Relaxed structures: P63/mmc WSe2(0001) on P4bm Ba2TiSi2O8(100)

9 cells of WSe2(0001) on 2 of Ba2TiSi2O8(100), with [11-20] along [01-1]; the film is strained by +4.2% and −0.4% in the plane and −0.5% along its normal. The learned potential PET-MAD placed the film on the substrate, for up to three pairs of terminations. DFT then relaxed up to 6 Å on each side of the interface, with the rest of the substrate held and the rest of the film rigid, and the same atoms of each slab alone.

The interface (20 Ba, 80 O, 72 Se, 20 Si, 10 Ti and 36 W atoms), relaxed in r2SCAN+rVV10:
238
Lattice="5.1564 8.5344 0 -5.1564 8.5344 0 0 0 60.48" pbc="T T F"
O -2.171 4.751 6.623
O -2.171 13.286 6.623
Ba -0.143 3.492 7.363
Ba -0.143 12.027 7.363
Si -2.708 5.61 7.849
Si 2.449 5.61 7.849
O 0.863 5.601 8.048
O 0.863 14.136 8.048
O -2.136 7.144 8.13
O 3.02 7.144 8.13
O -2.067 4.696 9.193
Ti -2.567 8.612 9.205
Ti 2.59 8.612 9.205
O -1.999 10.504 9.203
O 3.157 10.504 9.203
O -2.067 13.23 9.193
O -4.221 8.645 9.487
O 0.936 8.645 9.487
O 0.938 3.299 9.967
O 0.938 11.833 9.967
Si -2.622 11.861 9.966
Si 2.534 11.861 9.966
Ba 0.015 5.88 10.454
Ba 0.015 14.414 10.454
O -1.871 7.959 10.821
O 3.285 7.959 10.821
O -1.98 3.444 11.469
O -1.98 11.978 11.469
Ba 0.011 1.587 11.77
Ba 0.011 10.121 11.77
Si -2.535 7.442 12.229
Si 2.621 7.442 12.229
O -4.113 7.458 12.282
O 1.043 7.458 12.282
O -1.83 6.033 12.614
O 3.326 6.033 12.614
Ti -2.392 4.267 13.273
O 1.063 4.267 13.273
O -1.905 8.534 13.273
O 3.251 8.534 13.273
Ti -2.392 12.802 13.273
O 1.063 12.802 13.273
O -1.83 11.036 13.932
O 3.326 11.036 13.932
O -4.104 9.608 14.347
O 1.052 9.608 14.347
Si -2.512 9.627 14.366
Si 2.644 9.627 14.366
Ba -0.012 7.056 14.751
Ba -0.012 15.591 14.751
O -1.83 4.926 15.039
O -1.83 13.461 15.039
O -1.83 9.194 15.774
O 3.326 9.194 15.774
Ba -0.012 2.789 16.062
Ba -0.012 11.323 16.062
Si -2.512 5.36 16.447
Si 2.644 5.36 16.447
O 1.052 5.341 16.467
O 1.052 13.875 16.467
O -1.83 6.768 16.881
O 3.326 6.768 16.881
O -1.905 4.267 17.54
O -4.093 8.534 17.54
Ti -2.392 8.534 17.54
O 1.063 8.534 17.54
Ti 2.764 8.534 17.54
O -1.905 12.802 17.54
O -1.83 10.3 18.2
O 3.326 10.3 18.2
O 1.052 3.194 18.614
Si -2.512 11.709 18.633
O 1.052 11.728 18.614
Si 2.644 11.709 18.633
Ba -0.012 5.745 19.018
Ba -0.012 14.28 19.018
O -1.83 7.875 19.306
O 3.326 7.875 19.306
O -1.83 3.608 20.041
O -1.83 12.142 20.041
Ba -0.012 1.478 20.329
Ba -0.012 10.012 20.329
Si -2.512 7.441 20.715
Si 2.644 7.441 20.715
O -4.104 7.461 20.734
O 1.052 7.461 20.734
O -1.83 6.033 21.148
O 3.326 6.033 21.148
Ti -2.392 4.267 21.808
O 1.063 4.267 21.808
O -1.905 8.534 21.808
O 3.251 8.534 21.808
Ti -2.392 12.802 21.808
O 1.063 12.802 21.808
O -1.83 11.036 22.467
O 3.326 11.036 22.467
O -4.121 9.614 22.803
Si -2.541 9.628 22.848
O 1.038 9.606 22.81
Si 2.62 9.628 22.854
Ba 0.015 6.948 23.281
Ba 0.008 15.476 23.282
O -1.994 5.11 23.596
O -1.967 13.612 23.617
O -1.887 9.098 24.261
O 3.276 9.1 24.266
Ba 0.024 2.607 24.688
Ba -0.001 11.167 24.654
Si -2.647 5.196 25.087
O 0.939 5.224 25.089
Si 2.538 5.199 25.112
O 0.914 13.753 25.105
O -4.245 8.424 25.576
O 0.947 8.415 25.619
O -2.081 3.822 25.838
O -2.03 6.546 25.868
O 3.148 6.554 25.885
Ti -2.589 8.441 25.868
Ti 2.605 8.45 25.891
O -2.071 12.38 25.912
O -2.175 9.906 26.931
O 3.048 9.933 26.951
O 0.875 11.468 27.049
O 0.88 3.017 27.117
Si 2.464 11.469 27.203
Si -2.688 11.457 27.252
Ba -0.18 5.221 27.582
Ba -0.111 13.636 27.716
O -2.128 3.826 28.397
O -2.009 12.192 28.485
Se -1.711 8.02 30.933
Se 1.731 8.022 30.942
Se -3.436 10.862 30.93
Se 0.011 10.869 30.925
Se 3.452 10.852 30.937
Se 1.729 13.714 30.943
Se 0.006 16.557 30.949
Se 0.011 5.164 30.972
Se -1.713 13.735 30.961
W 0.01 1.404 32.596
W -1.721 4.225 32.58
W 1.741 4.231 32.585
W -3.427 7.09 32.589
W 0.008 7.096 32.587
W 3.444 7.098 32.607
W -1.712 9.94 32.572
W 1.729 9.938 32.584
W 0.008 12.78 32.582
Se 0.007 5.167 34.217
Se -1.708 8.027 34.223
Se 1.718 8.027 34.234
Se -3.42 10.864 34.232
Se 0.005 10.868 34.221
Se 3.442 10.864 34.237
Se -1.707 13.706 34.235
Se 1.727 13.705 34.226
Se 0.017 16.557 34.237
Se 0.01 3.198 37.548
Se -1.709 6.043 37.548
Se 1.729 6.043 37.548
Se -3.428 8.888 37.548
Se 0.01 8.888 37.548
Se 3.448 8.888 37.548
Se -1.709 11.733 37.548
Se 1.729 11.733 37.548
Se 0.01 14.578 37.548
W 0.011 1.285 39.194
W -1.708 4.13 39.194
W 1.729 4.13 39.194
W -3.427 6.975 39.194
W 0.011 6.975 39.194
W 3.448 6.975 39.194
W -1.708 9.819 39.194
W 1.729 9.819 39.194
W 0.011 12.664 39.194
Se 0.009 3.197 40.84
Se -1.71 6.042 40.84
Se 1.728 6.042 40.84
Se -3.429 8.887 40.84
Se 0.009 8.887 40.84
Se 3.447 8.887 40.84
Se -1.71 11.731 40.84
Se 1.728 11.731 40.84
Se 0.009 14.576 40.84
Se 0.01 1.29 44.062
Se -1.708 4.135 44.062
Se 1.729 4.135 44.062
Se -3.427 6.979 44.062
Se 0.01 6.979 44.062
Se 3.448 6.979 44.062
Se -1.708 9.824 44.062
Se 1.729 9.824 44.062
Se 0.01 12.669 44.062
W 0.01 3.203 45.707
W -1.709 6.048 45.707
W 1.729 6.048 45.707
W -3.427 8.893 45.707
W 0.01 8.893 45.707
W 3.448 8.893 45.707
W -1.709 11.738 45.707
W 1.729 11.738 45.707
W 0.01 14.582 45.707
Se 0.011 1.291 47.352
Se -1.708 4.136 47.352
Se 1.73 4.136 47.352
Se -3.427 6.981 47.352
Se 0.011 6.981 47.352
Se 3.448 6.981 47.352
Se -1.708 9.826 47.352
Se 1.73 9.826 47.352
Se 0.011 12.671 47.352
Se 0.015 3.224 50.686
Se -1.703 6.069 50.686
Se 1.734 6.069 50.686
Se -3.422 8.914 50.686
Se 0.015 8.914 50.686
Se 3.453 8.914 50.686
Se -1.703 11.759 50.686
Se 1.734 11.759 50.686
Se 0.015 14.603 50.686
W 0.016 1.309 52.326
W -1.703 4.154 52.326
W 1.734 4.154 52.326
W -3.422 6.999 52.326
W 0.015 6.999 52.326
W 3.453 6.999 52.326
W -1.703 9.844 52.326
W 1.734 9.844 52.326
W 0.016 12.688 52.326
Se 0.016 3.221 53.968
Se -1.703 6.066 53.968
Se 1.735 6.066 53.968
Se -3.421 8.911 53.968
Se 0.016 8.911 53.968
Se 3.454 8.911 53.968
Se -1.702 11.756 53.968
Se 1.735 11.756 53.968
Se 0.016 14.601 53.968

The strained slab of P63/mmc WSe2(0001) alone (72 Se and 36 W atoms), relaxed in r2SCAN+rVV10:
108
Lattice="5.1564 8.5344 0 -5.1564 8.5344 0 0 0 36" pbc="T T F"
Se 0.011 5.184 6.513
Se -1.708 8.029 6.513
Se 1.73 8.029 6.513
Se -3.426 10.874 6.513
Se 0.011 10.873 6.513
Se 3.449 10.874 6.513
Se -1.708 13.718 6.513
Se 1.73 13.719 6.513
Se 0.011 16.563 6.513
W 0.011 1.408 8.155
W -1.708 4.253 8.155
W 1.73 4.253 8.155
W -3.426 7.098 8.155
W 0.011 7.098 8.155
W 3.449 7.098 8.155
W -1.708 9.943 8.155
W 1.73 9.943 8.155
W 0.011 12.787 8.155
Se 0.011 5.184 9.796
Se -1.707 8.029 9.796
Se 1.73 8.029 9.796
Se -3.427 10.874 9.796
Se 0.011 10.874 9.796
Se 3.449 10.874 9.796
Se -1.708 13.719 9.796
Se 1.73 13.719 9.796
Se 0.011 16.564 9.796
Se 0.012 3.264 13.034
Se -1.707 6.108 13.034
Se 1.73 6.108 13.034
Se -3.426 8.953 13.034
Se 0.012 8.953 13.034
Se 3.449 8.953 13.034
Se -1.707 11.798 13.034
Se 1.73 11.798 13.034
Se 0.012 14.643 13.034
W 0.012 1.35 14.68
W -1.707 4.195 14.68
W 1.731 4.195 14.68
W -3.426 7.04 14.68
W 0.012 7.04 14.68
W 3.45 7.04 14.68
W -1.707 9.884 14.68
W 1.731 9.884 14.68
W 0.012 12.729 14.68
Se 0.01 3.262 16.326
Se -1.709 6.107 16.326
Se 1.729 6.107 16.326
Se -3.427 8.952 16.326
Se 0.01 8.952 16.326
Se 3.448 8.952 16.326
Se -1.709 11.796 16.326
Se 1.729 11.796 16.326
Se 0.01 14.641 16.326
Se 0.012 1.355 19.548
Se -1.707 4.2 19.548
Se 1.731 4.2 19.548
Se -3.426 7.045 19.548
Se 0.012 7.045 19.548
Se 3.449 7.045 19.548
Se -1.707 9.889 19.548
Se 1.731 9.889 19.548
Se 0.012 12.734 19.548
W 0.012 3.268 21.193
W -1.707 6.113 21.193
W 1.73 6.113 21.193
W -3.426 8.958 21.193
W 0.012 8.958 21.193
W 3.449 8.958 21.193
W -1.707 11.803 21.193
W 1.73 11.803 21.193
W 0.012 14.647 21.193
Se 0.012 1.356 22.838
Se -1.707 4.201 22.838
Se 1.731 4.201 22.838
Se -3.425 7.046 22.838
Se 0.012 7.046 22.838
Se 3.45 7.046 22.838
Se -1.707 9.891 22.838
Se 1.731 9.891 22.838
Se 0.012 12.736 22.838
Se 0.017 3.289 26.172
Se -1.702 6.134 26.172
Se 1.736 6.134 26.172
Se -3.421 8.979 26.172
Se 0.017 8.979 26.172
Se 3.454 8.979 26.172
Se -1.702 11.824 26.172
Se 1.736 11.824 26.172
Se 0.017 14.668 26.172
W 0.017 1.374 27.812
W -1.702 4.219 27.812
W 1.736 4.219 27.812
W -3.421 7.064 27.812
W 0.017 7.064 27.812
W 3.455 7.064 27.812
W -1.702 9.909 27.812
W 1.736 9.909 27.812
W 0.017 12.754 27.812
Se 0.018 3.286 29.454
Se -1.701 6.131 29.454
Se 1.736 6.131 29.454
Se -3.42 8.976 29.454
Se 0.018 8.976 29.454
Se 3.455 8.976 29.454
Se -1.701 11.821 29.454
Se 1.737 11.821 29.454
Se 0.018 14.665 29.454
